Relaxed surfaces of MgIn4Te4 (R-3m)

Miller indices refer to the conventional cell with roughly a = 4.3 Å, c = 53.4 Å. A slab's termination, or an adsorbate's site, needn't be the most stable one. Unless it was free, the lattice is the bulk crystal's, which may come from another functional.

A (0001) slab (4 In, 1 Mg and 4 Te atoms), relaxed in r2SCAN+rVV10 with the first 3 atoms held:
9
Lattice="4.3961 0 0 -2.198 3.8071 0 0 0 29.2244" pbc="T T F"
Te 0 0 12.259
In 2.198 1.269 14.104
Te 0 2.538 16.525
In 0 0 7.094
Te 2.198 1.269 8.997
Mg 0 2.538 10.635
In 0 0 17.889
In 0 0 20.677
Te 2.198 1.269 22.004

A (0 1 -1 11) slab (16 In, 4 Mg and 16 Te atoms), relaxed in r2SCAN+rVV10 with the first 11 atoms held:
36
Lattice="4.3961 0 0 2.198 22.2333 0 0 0 25.7918" pbc="T T F"
In 2.198 21.503 10.937
Te 4.396 19.645 11.068
Te 2.198 3.309 12.564
In 4.396 1.45 12.695
In 4.396 5.989 13.096
Te 2.198 8.222 13.267
Mg 4.396 10.282 13.298
Te 2.198 12.341 13.328
In 4.396 14.574 13.499
In 4.396 19.113 13.9
Te 2.198 17.254 14.031
In 4.396 10.773 7.157
Te 2.198 13.052 7.319
In 2.198 1.936 7.514
Te 2.198 17.045 7.478
In 4.396 19.412 7.633
Mg 4.396 15.032 7.681
Te 4.396 0.026 8.251
Te 4.396 6.001 9.541
In 2.198 4.105 9.594
In 2.198 8.256 10.121
Mg 2.198 12.623 10.179
Te 4.396 10.662 10.342
Te 4.396 14.765 10.501
In 2.198 16.977 10.493
Te 4.396 0.94 15.584
In 4.396 21.368 15.552
In 2.198 3.895 15.993
Mg 2.198 7.97 16.056
Te 4.396 10.002 16.306
Te 4.396 6.042 16.414
In 2.198 12.139 16.358
In 2.198 16.169 16.757
Te 4.396 14.456 17.159
In 2.198 18.75 17.891
Te 4.396 20.531 18.343
